Relaxed structures from a DFT study of these cases:
- an O vacancy with 2 N in place of 2 O beside it near the interface of amorphous SiO2 on amorphous InGaZnO4 (model 2)
- an O vacancy near the interface of amorphous SiO2 on amorphous InGaZnO4 (model 2)

They can include metastable forms and reference structures, such as a clean host or a free molecule. Learned potentials proposed many of the starting structures, and made any amorphous part.

A periodic cell (Ga20In20N2O147Si35Zn20, charge +2), relaxed in r2SCAN:
244
Lattice="11 0 0 0 11 0 0 0 26.7144" pbc="T T T"
O 6.985 1.373 0.141
In 8.347 5.681 0.056
In 0.01 8.982 0.11
Zn 9.027 1.112 0.232
O 3.543 8.994 0.182
O 7.248 3.856 0.532
Zn 10.717 3.48 0.605
O 6.681 6.821 0.747
Zn 5.879 0.08 0.91
O 6.798 9.402 0.931
Ga 2.566 10.46 1.123
O 9.743 10.517 1.066
Zn 2.671 7.496 1.241
O 9.759 7.816 1.381
Zn 2.349 2.487 1.684
O 3.942 6.155 1.704
O 9.555 2.355 1.815
O 1.472 9.121 1.843
O 4.251 10.993 1.811
O 1.021 4 2.017
O 9.072 5.27 2.075
O 1.639 0.787 2.205
In 8.454 9.164 2.318
Zn 10.699 6.491 2.362
Zn 10.558 0.667 2.483
In 7.879 3.352 2.58
In 5.707 6.571 2.591
O 1.49 6.765 2.926
O 3.495 3.222 2.987
In 2.807 5.153 3.177
O 6.616 1.925 3.432
O 7.455 7.541 3.455
Ga 4.593 10.162 3.451
O 6.746 4.975 3.621
O 8.953 10.789 3.563
Ga 1.661 8.501 3.651
O 3.57 8.659 3.746
In 0.035 3.502 3.771
Ga 8.494 5.896 3.822
O 6.391 10.088 3.802
Zn 4.798 2.282 3.979
Zn 1.919 0.752 4.3
O 0.123 1.517 4.251
O 9.133 3.97 4.403
O 4.425 6.133 4.442
O 10.078 6.624 4.419
O 3.879 0.509 4.509
Ga 7.342 0.59 4.506
O 0.913 9.912 4.634
O 1.528 4.544 5.051
Zn 6.899 8.548 5.126
Zn 10.038 10.895 5.199
Ga 5.741 5.027 5.298
Ga 3.728 7.573 5.503
O 1.815 7.658 5.542
O 4.584 3.505 5.608
O 8.655 1.236 5.744
O 8.464 9.383 5.937
O 5.067 8.856 6.021
Ga 2.756 3.526 6.091
In 0.26 6.221 6.113
O 6.666 6.629 6.113
O 2.302 1.71 6.212
O 6.217 0.802 6.252
In 9.04 3.2 6.433
O 7.046 4.114 6.369
Ga 1.112 9.362 6.459
In 4.329 10.894 6.495
O 10.985 10.863 6.93
Zn 6.074 2.584 7.109
O 9.547 5.267 7.113
O 3.987 6.507 7.102
O 2.712 9.726 7.246
Ga 7.748 5.711 7.312
Zn 7.889 0.445 7.412
Ga 0.852 1.412 7.369
O 10.876 2.956 7.418
O 10.896 8.211 7.428
Zn 5.576 7.588 7.53
Ga 9.097 8.75 7.497
O 2.753 3.983 7.859
O 8.01 2.296 8.225
O 1.07 6.01 8.188
O 8.162 7.407 8.397
O 4.36 0.459 8.541
Ga 2.945 5.824 8.457
Zn 0.107 4.382 8.732
O 8.472 10.089 8.667
Zn 3.291 2.346 8.785
O 5.305 2.887 8.844
O 1.609 1.337 9.054
N 7.165 5.166 9.076
Ga 0.687 7.733 9.206
O 5.393 8.473 9.163
In 3.559 9.553 9.172
Ga 5.476 4.596 9.431
O 2.585 7.662 9.562
Ga 8.72 6.084 9.848
Ga 8.565 2.71 9.928
Zn 9.936 10.557 9.916
O 0.569 9.516 9.971
N 3.967 5.412 10.086
In 7.186 8.87 10.109
O 9.934 1.486 10.215
O 9.53 4.345 10.185
O 10.327 7.015 10.216
In 5.101 1.162 10.448
Ga 0.705 1.996 10.5
O 1.104 3.841 10.672
O 3.597 2.49 10.772
O 6.393 10.673 10.895
O 3.63 10.506 11.08
Ga 3.786 7.051 11.215
O 7.884 7.062 11.206
O 7.367 2.307 11.362
Ga 2.906 4.085 11.393
O 8.843 9.646 11.393
In 1.62 10.099 11.677
Zn 10.715 4.72 11.842
O 0.93 1.067 12.05
O 5.347 7.921 12.084
In 9.829 7.941 12.189
In 7.756 0.286 12.261
O 2.712 8.253 12.277
O 3.159 5.713 12.442
O 10.926 6.312 12.84
In 4.325 9.642 12.946
Zn 7.163 3.323 12.996
In 6.861 6.679 12.952
O 2.601 3.389 13.16
O 0.292 9.187 13.19
Zn 1.67 6.858 13.278
O 8.177 4.945 13.362
O 10.402 3.585 13.548
O 5.669 0.226 13.584
O 9 0.771 13.727
In 1.025 2.171 13.777
O 5.524 2.938 13.849
O 2.484 10.488 13.799
O 8.4 7.741 13.873
In 3.714 4.751 14.243
O 5.458 6.094 14.412
Si 1.14 9.839 14.428
Si 9.265 4.303 14.471
Si 5.448 1.495 14.629
O 0.193 0.054 14.99
Si 9.549 0.111 15.08
O 8.245 3.212 15.147
O 2.391 6.327 15.12
O 4 1.433 15.347
O 4.103 8.223 15.438
Si 8.252 8.24 15.411
O 8.866 9.708 15.443
O 1.459 8.755 15.575
O 1.582 2.599 15.652
O 9.816 5.16 15.731
Si 5.347 7.18 15.651
O 6.642 8.125 15.693
O 6.591 1.4 15.8
Si 2.612 7.691 15.977
Si 3.042 2.399 16.215
O 3.843 3.921 16.228
O 9.228 1.077 16.317
Si 7.976 2.082 16.299
O 8.964 7.409 16.571
O 5.044 6.226 16.916
Si 9.365 5.941 17.1
Si 4.58 4.769 17.461
O 2.671 7.62 17.575
O 3.003 1.924 17.725
O 7.992 2.634 17.807
O 8.093 5.245 17.82
O 5.843 3.933 17.921
O 10.507 6.108 18.216
O 0.641 0.795 18.483
Si 7.362 3.955 18.473
O 3.55 4.893 18.663
Si 1.903 1.775 18.886
Si 2.592 7.954 19.163
O 1.327 3.212 19.33
O 9.781 9.779 19.323
O 2.981 9.49 19.466
Si 10.784 0.035 19.643
Si 10.857 6.561 19.746
O 1.118 7.556 19.663
O 3.617 7.068 20.034
O 2.793 1.095 20.057
O 7.391 3.913 20.082
Si 3.772 5.476 20.176
O 9.877 1.121 20.454
O 9.701 7.429 20.49
O 0.15 5.203 20.59
Si 2.51 10.589 20.571
Si 1.247 4.016 20.733
O 5.256 5.241 20.693
Si 9.257 8.974 20.678
O 0.913 10.451 20.663
O 2.667 4.731 21.081
O 7.67 9.008 21.05
Si 6.498 4.456 21.339
Si 9.357 0.566 21.895
O 0.957 2.885 21.854
O 9.792 9.955 21.918
O 7.737 0.501 22.011
O 3.154 10.433 22.017
O 5.882 3.252 22.23
O 7.361 5.474 22.219
Si 7.208 9.967 22.306
O 5.618 9.828 22.382
O 10.021 1.498 23.032
Si 4.368 10.59 23.047
Si 0.449 2.247 23.236
O 4.84 1.1 23.349
O 9.614 4.924 23.419
O 8.856 7.352 23.416
Si 8.261 5.833 23.51
Si 5.305 2.618 23.583
O 7.803 9.657 23.794
O 1.384 1.183 24.055
O 3.96 3.357 24.179
O 0.479 3.446 24.309
O 0.927 5.983 24.296
Si 8.865 8.61 24.435
O 3.883 9.924 24.435
Si 10.771 4.866 24.519
O 6.457 2.761 24.734
O 3.209 7.333 24.818
O 7.513 5.567 24.891
O 10.281 9.171 24.913
Si 2.053 6.347 25.398
Si 4.004 8.633 25.388
O 5.587 8.289 25.465
Si 1.213 1.223 25.677
Si 3.468 3.497 25.71
O 8.175 8.073 25.841
O 2.754 4.931 25.924
O 10.218 4.891 26.071
O 10.793 1.775 26.238
O 2.388 2.327 26.271
O 1.541 10.768 26.304
Si 6.364 2.834 26.351
O 1.3 7.115 26.613
Si 6.734 8.173 26.564
O 4.765 3.128 26.665

A periodic cell (Ga20In20N2O147Si35Zn20, charge +2), relaxed in r2SCAN:
244
Lattice="11 0 0 0 11 0 0 0 26.7144" pbc="T T T"
In 8.38 5.75 0.074
In 0.003 9.018 0.084
Zn 9.027 1.15 0.223
O 6.991 1.434 0.154
O 3.527 9.029 0.17
O 7.246 3.926 0.546
Zn 10.725 3.51 0.595
O 6.704 6.884 0.753
Zn 5.883 0.145 0.929
O 6.786 9.457 0.922
O 9.736 10.544 1.041
Ga 2.558 10.494 1.113
Zn 2.66 7.537 1.24
O 9.744 7.823 1.333
Zn 2.355 2.522 1.676
O 3.942 6.206 1.704
O 4.242 0.026 1.804
O 9.56 2.393 1.81
O 1.456 9.158 1.838
O 1.03 4.044 2.001
O 9.087 5.309 2.085
O 1.636 0.825 2.196
In 8.456 9.19 2.285
Zn 10.702 6.542 2.359
Zn 10.561 0.7 2.458
In 7.882 3.397 2.573
In 5.71 6.624 2.587
O 1.484 6.81 2.946
O 3.493 3.262 2.984
In 2.81 5.196 3.173
O 6.609 1.955 3.388
Ga 4.575 10.199 3.448
O 7.459 7.592 3.464
O 6.743 5.024 3.613
O 8.95 10.789 3.558
In 0.038 3.551 3.748
Ga 1.648 8.553 3.655
Ga 8.493 5.943 3.822
O 3.55 8.702 3.752
O 6.373 10.114 3.79
Zn 4.8 2.323 3.977
O 0.132 1.573 4.245
Zn 1.923 0.81 4.289
O 9.139 4.022 4.39
O 4.414 6.183 4.445
O 10.062 6.697 4.429
O 3.87 0.552 4.502
Ga 7.336 0.616 4.457
O 0.903 9.963 4.642
O 1.522 4.593 5.048
Zn 6.886 8.6 5.135
Zn 10.072 10.987 5.163
Ga 5.735 5.074 5.289
Ga 3.713 7.614 5.513
O 4.577 3.556 5.594
O 1.799 7.721 5.574
O 8.65 1.273 5.678
O 5.035 8.905 6.028
Ga 2.752 3.573 6.088
In 0.247 6.27 6.111
O 6.65 6.678 6.112
O 8.342 9.502 6.081
O 6.206 0.849 6.196
O 2.304 1.756 6.208
O 7.052 4.161 6.338
In 9.039 3.221 6.395
Ga 1.089 9.419 6.479
In 4.327 10.948 6.497
O 10.96 10.921 6.926
Zn 6.101 2.614 7.083
O 9.543 5.293 7.107
O 3.971 6.558 7.125
Zn 7.88 0.377 7.321
Ga 7.74 5.745 7.295
O 2.679 9.84 7.276
Ga 0.854 1.454 7.369
O 10.864 2.989 7.41
Zn 5.573 7.644 7.534
O 10.857 8.28 7.463
Ga 9.049 8.8 7.59
O 2.743 4.023 7.858
O 7.994 2.271 8.117
O 1.035 6.056 8.19
O 8.131 7.409 8.412
Ga 2.902 5.863 8.455
O 4.45 0.52 8.558
Zn 0.027 4.447 8.694
Zn 3.316 2.384 8.791
O 5.293 2.975 8.793
O 8.369 10.113 8.777
O 1.645 1.376 9.04
N 7.127 5.196 9.051
O 5.37 8.563 9.145
Ga 0.634 7.786 9.234
In 3.544 9.642 9.183
Ga 5.427 4.678 9.414
O 2.533 7.734 9.563
Ga 8.56 2.704 9.804
Ga 8.674 6.106 9.85
O 9.953 1.533 10.115
N 3.91 5.445 10.103
O 0.416 9.526 10.085
Zn 9.801 10.609 10.05
O 9.494 4.356 10.154
O 10.28 7.027 10.228
In 7.071 8.898 10.237
In 5.238 1.302 10.431
Ga 0.699 2.032 10.461
O 1.085 3.86 10.711
O 3.649 2.557 10.763
O 3.517 10.601 11.045
O 7.285 2.252 11.11
O 7.841 7.049 11.238
Ga 3.683 7.069 11.202
O 6.11 10.588 11.225
Ga 2.889 4.125 11.394
O 8.695 9.695 11.523
In 1.569 10.152 11.696
Zn 10.686 4.747 11.833
O 0.866 1.119 12.031
O 5.302 7.84 12.001
In 9.732 7.969 12.2
O 2.705 8.339 12.264
O 2.893 5.802 12.411
In 7.504 0.22 12.549
Zn 7.3 3.216 12.804
O 10.805 6.33 12.846
In 4.351 9.662 12.802
In 6.774 6.627 12.968
O 2.72 3.408 13.178
Zn 1.482 7.102 13.237
O 0.328 9.098 13.293
O 8.073 4.841 13.406
O 6.075 1.972 13.459
O 10.366 3.586 13.577
In 1.056 2.208 13.741
O 8.951 0.836 13.761
O 2.462 10.565 13.765
O 8.322 7.678 13.889
O 5.734 10.579 14.087
In 3.336 5.008 14.318
O 5.299 6.134 14.415
Si 9.217 4.263 14.525
Si 1.157 9.921 14.458
Si 5.625 1.087 14.747
O 0.175 0.148 14.916
Si 9.538 0.136 15.08
O 2.141 6.521 15.148
O 4.149 1.487 15.273
O 8.263 3.193 15.302
Si 8.212 8.242 15.408
O 8.865 9.701 15.352
O 4.046 8.23 15.533
O 1.704 2.668 15.578
O 9.79 5.21 15.71
Si 5.3 7.206 15.683
O 6.613 8.117 15.721
O 1.483 8.99 15.729
O 6.655 1.278 15.994
Si 3.166 2.429 16.135
Si 2.539 7.816 16.061
O 3.925 3.973 16.165
O 9.275 1.024 16.389
Si 8.027 2.036 16.424
O 8.942 7.445 16.585
O 5.075 6.247 16.959
Si 9.379 5.98 17.099
Si 4.647 4.769 17.45
O 3.06 1.934 17.64
O 2.602 7.616 17.64
O 8.057 2.603 17.925
O 5.914 3.927 17.896
O 8.156 5.239 17.857
O 10.552 6.179 18.184
O 0.694 0.792 18.431
Si 7.414 3.957 18.512
O 3.602 4.854 18.646
Si 1.96 1.78 18.808
Si 2.588 7.955 19.228
O 1.361 3.205 19.27
O 9.84 9.78 19.292
O 3.003 9.483 19.519
Si 10.822 0.058 19.603
Si 10.858 6.567 19.743
O 1.129 7.556 19.768
O 2.863 1.109 19.974
O 3.643 7.048 20.029
O 7.417 3.949 20.118
Si 3.783 5.455 20.158
O 9.89 1.14 20.39
O 0.127 5.171 20.535
O 9.687 7.433 20.468
Si 9.273 8.992 20.642
Si 2.543 10.64 20.565
Si 1.246 3.999 20.679
O 5.253 5.225 20.706
O 0.945 10.528 20.657
O 2.652 4.73 21.043
O 7.682 9.042 21.003
Si 6.506 4.476 21.365
Si 9.369 0.592 21.835
O 0.969 2.869 21.803
O 7.748 0.534 21.943
O 9.806 9.981 21.875
O 3.172 10.547 22.021
O 5.907 3.256 22.243
O 7.331 5.517 22.253
O 5.623 9.869 22.341
Si 7.215 10.006 22.255
O 10.024 1.518 22.981
Si 4.394 10.63 23.048
Si 0.452 2.262 23.198
O 4.901 1.116 23.413
O 9.602 4.971 23.411
O 8.848 7.403 23.404
Si 8.256 5.886 23.523
Si 5.333 2.648 23.607
O 7.81 9.714 23.748
O 1.38 1.21 24.04
O 3.974 3.382 24.179
O 0.472 3.475 24.256
O 0.924 6.01 24.289
Si 8.862 8.67 24.41
O 3.886 9.935 24.412
Si 10.767 4.891 24.501
O 6.481 2.836 24.753
O 3.202 7.357 24.814
O 7.532 5.636 24.919
O 10.285 9.217 24.884
Si 2.046 6.373 25.395
Si 3.997 8.658 25.381
O 5.577 8.312 25.464
Si 1.21 1.257 25.661
Si 3.471 3.527 25.706
O 8.167 8.162 25.822
O 2.75 4.958 25.918
O 10.223 4.909 26.055
O 10.791 1.815 26.219
O 2.389 2.357 26.258
O 1.534 10.804 26.294
Si 6.371 2.897 26.368
O 1.294 7.142 26.61
Si 6.733 8.228 26.555
O 4.765 3.168 26.67

A periodic cell (Ga20In20N2O147Si35Zn20, charge +2), relaxed in r2SCAN:
244
Lattice="11 0 0 0 11 0 0 0 26.7144" pbc="T T T"
In 8.363 5.737 0.08
In 10.959 9.02 0.087
Zn 9.006 1.153 0.238
O 6.973 1.432 0.169
O 3.493 9.025 0.158
Zn 10.72 3.505 0.589
O 7.221 3.92 0.56
O 6.691 6.872 0.766
Zn 5.857 0.128 0.903
O 6.76 9.444 0.932
Ga 2.53 10.489 1.099
O 9.699 10.547 1.059
Zn 2.623 7.539 1.233
O 9.709 7.838 1.354
Zn 2.351 2.521 1.673
O 3.919 6.218 1.692
O 4.216 0.029 1.783
O 9.557 2.407 1.836
O 1.427 9.161 1.836
O 1.024 4.047 1.987
O 9.064 5.313 2.101
O 1.614 0.824 2.182
In 8.426 9.211 2.313
Zn 10.669 6.561 2.377
Zn 10.56 0.709 2.455
In 7.861 3.404 2.588
In 5.686 6.619 2.595
O 1.461 6.822 2.937
O 3.473 3.264 2.995
In 2.785 5.2 3.154
O 6.6 1.97 3.421
Ga 4.558 10.22 3.429
O 7.429 7.601 3.489
O 6.721 5.032 3.643
O 8.928 10.812 3.597
In 0.001 3.569 3.72
Ga 1.616 8.565 3.658
Ga 8.463 5.948 3.842
O 3.518 8.733 3.757
O 6.349 10.127 3.799
Zn 4.795 2.355 4.003
Zn 1.924 0.8 4.253
O 0.169 1.613 4.281
O 9.115 4.026 4.405
O 4.391 6.199 4.427
O 10.034 6.711 4.435
O 3.85 0.571 4.496
Ga 7.324 0.623 4.484
O 0.875 9.988 4.638
O 1.478 4.618 5.019
Zn 10.101 0.064 5.158
Zn 6.856 8.586 5.159
Ga 5.702 5.101 5.326
Ga 3.682 7.627 5.494
O 4.54 3.591 5.603
O 1.759 7.747 5.565
O 8.655 1.283 5.725
O 5.023 8.893 6.03
Ga 2.707 3.634 6.05
In 0.186 6.311 6.14
O 6.205 0.872 6.205
O 6.603 6.661 6.179
O 8.255 9.502 6.155
O 2.381 1.792 6.348
In 9.027 3.256 6.418
O 7.009 4.15 6.381
Ga 1.062 9.439 6.482
In 4.35 10.904 6.46
O 10.955 10.947 6.94
O 9.482 5.307 7.126
O 3.944 6.584 7.078
Zn 6.087 2.619 7.151
Zn 7.887 0.353 7.334
O 2.657 9.884 7.263
Ga 0.844 1.46 7.413
O 10.856 2.994 7.438
Ga 7.656 5.704 7.392
O 10.809 8.309 7.465
Zn 5.511 7.665 7.589
Ga 8.977 8.761 7.643
O 2.669 4.055 7.831
O 7.964 2.296 8.145
O 1.035 6.108 8.178
Zn 3.336 2.252 8.384
Ga 2.912 5.87 8.407
O 4.506 0.487 8.517
O 8.057 7.364 8.461
Zn 0.147 4.449 8.701
O 5.14 2.911 8.838
O 8.344 10.11 8.815
O 1.728 1.403 9.072
N 7.122 5.085 9.187
Ga 0.65 7.842 9.232
O 5.312 8.586 9.214
In 3.49 9.731 9.206
O 2.535 7.825 9.518
Ga 8.642 2.724 9.809
Ga 5.446 4.491 9.784
Ga 8.696 6.097 9.883
O 10.032 1.534 10.039
N 3.882 5.531 10.024
Zn 9.823 10.595 10.029
O 9.602 4.368 10.149
O 0.489 9.601 10.087
O 10.261 7.122 10.19
In 5.293 1.351 10.404
In 7.01 8.88 10.373
Ga 0.742 2.084 10.454
O 1.242 3.885 10.679
O 3.554 10.9 11.022
O 7.402 2.148 11.072
Ga 3.793 7.174 11.117
O 7.897 7.035 11.285
O 6.127 10.637 11.333
O 5.023 3.499 11.405
Ga 3.04 4.341 11.43
O 8.731 9.716 11.526
In 1.617 10.247 11.724
Zn 10.763 4.75 11.834
O 0.896 1.198 12.036
O 5.422 7.896 11.954
O 2.844 8.493 12.138
In 9.772 7.992 12.218
In 7.692 0.429 12.448
O 3.065 5.958 12.452
Zn 6.665 3.366 12.564
O 10.97 6.39 12.727
In 4.461 9.793 12.74
In 6.799 6.613 13.007
O 2.673 3.49 13.072
Zn 1.609 7.227 13.192
O 0.439 9.107 13.322
O 7.862 4.722 13.375
O 6.263 1.769 13.512
O 10.274 3.616 13.51
In 0.987 2.298 13.74
O 9.151 0.78 13.751
O 2.518 10.62 13.752
O 8.409 7.606 13.908
In 3.342 5.027 14.332
O 5.629 10.456 14.274
O 5.313 6.154 14.446
Si 9.043 4.172 14.456
Si 1.251 9.962 14.493
Si 5.66 0.983 14.806
O 0.272 0.167 14.997
Si 9.626 0.1 15.109
O 2.167 6.575 15.115
O 4.202 1.587 15.216
O 8.221 3.077 15.312
O 8.981 9.645 15.344
Si 8.287 8.207 15.416
O 1.77 2.831 15.496
O 9.63 5.166 15.62
O 4.108 8.222 15.631
Si 5.361 7.205 15.727
O 6.688 8.097 15.719
O 1.586 9.04 15.766
O 6.642 1.172 16.094
Si 3.199 2.479 16.095
Si 2.589 7.821 16.087
O 3.96 4.015 16.172
O 9.281 0.957 16.42
Si 8.018 1.952 16.46
O 8.988 7.415 16.616
O 5.18 6.235 17.008
Si 9.346 5.906 17.059
Si 4.686 4.772 17.474
O 3.01 1.905 17.563
O 2.602 7.543 17.657
O 8.123 5.195 17.848
O 5.899 3.862 17.939
O 8.066 2.555 17.952
O 10.539 6.05 18.144
O 0.671 0.753 18.399
Si 7.412 3.908 18.525
O 3.605 4.857 18.64
Si 1.942 1.741 18.759
O 1.35 3.162 19.243
Si 2.555 7.904 19.237
O 9.832 9.737 19.269
O 2.976 9.432 19.52
Si 10.806 0.022 19.577
Si 10.825 6.499 19.694
O 1.077 7.514 19.728
O 2.866 1.065 19.904
O 7.421 3.926 20.135
O 3.586 7.01 20.084
Si 3.765 5.418 20.168
O 9.868 1.098 20.366
O 9.645 7.374 20.406
O 0.118 5.125 20.52
Si 2.531 10.617 20.539
Si 9.254 8.939 20.607
O 0.933 10.519 20.641
Si 1.231 3.948 20.656
O 5.24 5.195 20.707
O 2.644 4.658 21.034
O 7.663 8.995 20.982
Si 6.495 4.451 21.368
Si 9.355 0.541 21.808
O 0.946 2.818 21.781
O 9.788 9.928 21.845
O 7.734 0.49 21.916
O 3.161 10.563 21.999
O 5.898 3.231 22.249
Si 7.196 9.966 22.228
O 7.299 5.504 22.263
O 5.602 9.844 22.316
O 10.007 1.465 22.961
Si 4.381 10.612 23.03
Si 0.425 2.225 23.179
O 4.9 1.087 23.424
O 9.57 4.942 23.407
O 8.838 7.376 23.411
Si 8.232 5.866 23.526
Si 5.321 2.625 23.611
O 7.781 9.68 23.727
O 1.355 1.187 24.038
O 0.437 3.445 24.233
O 3.957 3.356 24.179
O 0.899 5.983 24.286
Si 8.837 8.653 24.405
O 3.865 9.903 24.386
Si 10.741 4.863 24.489
O 6.462 2.824 24.765
O 3.176 7.334 24.818
O 7.511 5.622 24.927
O 10.254 9.213 24.883
Si 2.015 6.355 25.395
Si 3.971 8.64 25.373
O 5.551 8.296 25.478
Si 1.181 1.246 25.656
Si 3.449 3.511 25.702
O 8.142 8.152 25.823
O 2.722 4.939 25.916
O 10.198 4.887 26.047
O 10.766 1.808 26.223
O 2.366 2.34 26.254
O 1.495 10.791 26.29
Si 6.348 2.892 26.377
O 1.259 7.13 26.605
Si 6.713 8.214 26.564
O 4.739 3.159 26.675

A periodic cell (Ga20In20N2O147Si35Zn20, charge +4), relaxed in r2SCAN:
244
Lattice="11 0 0 0 11 0 0 0 26.7144" pbc="T T T"
In 8.279 5.694 -0.001
In 0.04 9.1 0.113
Zn 9.022 1.128 0.215
O 1.375 6.944 0.183
O 3.655 9.186 0.184
O 7.035 1.365 0.251
O 7.272 3.863 0.51
Zn 10.726 3.458 0.565
O 6.61 6.847 0.693
O 6.873 9.439 0.881
O 9.772 10.573 1.028
Ga 2.599 10.603 1.146
Zn 5.967 0.1 1.207
Zn 2.872 7.753 1.228
O 9.918 7.849 1.395
Zn 2.412 2.586 1.684
Zn 0.008 6.285 1.69
O 3.856 6.286 1.829
O 1.542 9.163 1.823
O 4.229 0.117 1.92
O 9.626 2.462 1.899
O 0.96 4.287 1.988
O 9.068 5.355 2.095
O 1.617 0.907 2.168
In 8.556 9.209 2.224
Zn 10.572 0.698 2.474
In 7.87 3.434 2.563
In 5.708 6.642 2.569
O 3.437 3.348 3.05
In 2.697 5.284 3.241
O 6.591 2.013 3.356
O 1.01 6.809 3.45
O 7.504 7.627 3.355
O 6.707 5.067 3.606
Ga 1.574 8.628 3.634
Ga 4.522 10.234 3.575
O 6.356 10.206 3.588
O 8.933 10.774 3.576
In 10.949 3.507 3.656
O 3.492 8.687 3.66
Ga 8.481 5.989 3.777
Zn 4.771 2.33 3.964
Zn 1.929 0.86 4.272
O 0.166 1.61 4.277
Ga 7.345 0.65 4.408
O 9.146 4.094 4.455
O 3.818 0.599 4.597
O 4.279 6.182 4.554
O 0.896 10.017 4.656
Zn 6.904 8.721 4.925
O 1.531 4.577 5.029
Zn 10.084 0.12 5.164
Ga 5.72 5.144 5.284
O 9.321 6.574 5.395
Ga 3.768 7.774 5.455
O 4.626 3.592 5.648
In 0.412 6.391 5.623
O 8.616 1.331 5.665
O 1.879 7.906 5.716
O 5.033 9.121 5.777
O 6.54 6.816 5.919
O 6.172 0.901 6.051
Ga 2.793 3.636 6.102
O 8.139 9.603 6.135
O 2.321 1.885 6.301
O 7.046 4.358 6.432
In 8.868 3.199 6.474
Ga 1.105 9.553 6.534
In 4.346 0.07 6.652
Ga 8.026 6.084 6.772
O 10.972 0.013 6.952
Zn 5.973 2.657 7.025
Zn 7.719 0.334 7.259
O 4.013 7.17 7.294
Ga 0.855 1.539 7.365
O 10.733 3.003 7.399
Zn 5.846 8.093 7.362
O 10.741 8.414 7.433
O 2.667 10.034 7.454
Ga 8.947 8.869 7.567
O 0.867 6.061 7.678
O 2.903 4.315 7.861
O 9.11 5.141 7.967
O 7.723 2.22 8.143
Ga 2.706 6.149 8.061
O 4.694 1.642 8.242
O 7.778 7.462 8.206
Zn 0.029 4.54 8.459
O 5.489 9.879 8.479
Zn 3.236 2.695 8.941
O 8.29 10.056 8.858
In 3.6 9.004 9.042
O 1.596 1.63 9.072
N 6.27 4.944 9.09
N 5.202 5.188 9.118
Ga 0.442 7.794 9.086
O 2.242 7.397 9.418
Ga 8.704 5.857 9.656
In 5.36 0.622 9.931
Ga 8.274 2.578 9.855
O 4.998 7.657 9.965
O 0.329 9.462 10.039
O 10.222 6.856 10.055
In 6.937 8.64 10.124
Zn 9.682 10.507 10.127
O 9.708 1.454 10.232
Ga 0.436 2.054 10.407
O 9.032 4.17 10.5
O 0.93 3.877 10.668
O 3.576 10.514 10.7
O 6.704 2.173 10.831
O 4.028 3.148 10.757
O 7.733 6.758 10.979
O 6.119 10.27 11.338
Ga 2.607 4.053 11.51
Ga 4.184 7.184 11.532
O 8.699 9.365 11.525
In 1.624 10.157 11.462
Ga 5.656 3.477 11.753
O 0.924 1.11 11.891
Zn 10.396 4.498 11.93
O 3.2 5.724 12.123
In 9.698 7.635 12.069
O 2.836 8.358 12.151
O 5.532 7.874 12.639
O 10.947 6.149 12.693
In 6.779 5.903 12.763
In 4.355 9.735 12.764
In 7.447 10.233 12.909
Zn 1.552 7.082 13.026
O 0.392 8.943 13.082
O 2.647 3.41 13.228
O 5.907 2.367 13.52
Zn 7.83 2.581 13.475
O 8.395 4.478 13.537
O 2.347 10.65 13.606
O 8.642 0.764 13.712
O 10.63 3.368 13.653
O 8.263 7.235 13.713
In 1.22 1.929 13.751
O 5.676 10.777 14.045
In 3.436 4.985 14.275
Si 1.091 9.824 14.262
O 5.326 5.899 14.468
Si 5.546 1.286 14.709
Si 9.562 4.081 14.658
O 10.987 10.975 14.71
O 8.675 9.482 14.795
O 2.171 6.518 14.93
Si 9.378 10.965 14.958
Si 8.194 7.927 15.17
O 4.064 1.508 15.27
O 8.694 2.917 15.445
O 4.083 8.164 15.423
O 1.524 8.974 15.543
O 1.615 2.455 15.637
Si 5.305 7.093 15.603
O 6.65 7.962 15.634
O 10.087 5.082 15.795
O 6.625 1.442 15.909
Si 2.557 7.782 15.914
Si 3.088 2.412 16.204
O 3.801 3.964 16.188
O 9.04 0.554 16.405
O 9.053 7.331 16.374
Si 8.074 1.853 16.518
O 5 6.24 16.95
Si 9.505 5.928 17.08
Si 4.68 4.724 17.413
O 2.517 7.58 17.492
O 6.028 3.897 17.619
O 3.08 1.934 17.709
O 8.284 5.122 17.769
O 8.092 2.466 17.985
O 10.574 6.271 18.211
Si 7.441 3.897 18.424
O 0.686 0.842 18.473
O 3.798 4.694 18.729
Si 1.973 1.793 18.88
Si 2.621 7.941 19.084
O 1.408 3.232 19.332
O 3.012 9.484 19.347
O 9.819 9.829 19.332
Si 10.841 0.072 19.645
Si 10.908 6.61 19.778
O 3.739 7.046 19.805
O 1.219 7.538 19.753
O 2.866 1.084 20.024
O 7.285 3.939 20.011
Si 3.853 5.485 20.16
O 9.958 1.168 20.472
O 0.127 5.196 20.546
O 9.773 7.487 20.527
Si 2.578 10.562 20.493
O 0.982 10.448 20.621
Si 1.279 4.064 20.719
Si 9.323 9.03 20.704
O 5.261 5.329 20.874
O 2.66 4.856 21.038
O 7.744 9.051 21.089
Si 6.525 4.476 21.355
Si 9.424 0.62 21.913
O 1.024 2.966 21.881
O 9.874 10.015 21.934
O 3.257 10.355 21.912
O 7.804 0.539 22.049
O 7.515 5.444 22.145
O 5.966 3.265 22.27
O 5.707 9.825 22.447
Si 7.29 10 22.351
O 10.071 1.577 23.043
Si 4.407 10.582 22.996
O 4.832 1.108 23.278
Si 0.5 2.319 23.252
O 8.882 7.365 23.399
O 9.711 4.971 23.45
Si 8.326 5.836 23.474
Si 5.353 2.591 23.586
O 7.905 9.693 23.838
O 1.42 1.23 24.064
O 4.021 3.342 24.209
O 0.542 3.495 24.366
Si 8.929 8.594 24.442
O 3.842 9.934 24.366
O 0.984 6.037 24.465
Si 10.826 4.912 24.58
O 6.485 2.658 24.77
O 7.522 5.534 24.82
O 10.365 9.099 24.914
O 3.198 7.382 25.032
O 5.622 8.366 25.415
Si 4.043 8.725 25.39
Si 2.119 6.308 25.577
Si 1.227 1.248 25.677
Si 3.532 3.46 25.734
O 8.212 8.024 25.842
O 2.861 4.902 26.003
O 10.225 4.945 26.13
O 10.795 1.79 26.236
O 2.403 2.337 26.302
O 1.548 10.792 26.311
Si 6.396 2.778 26.38
Si 6.754 8.221 26.526
O 4.802 3.069 26.711
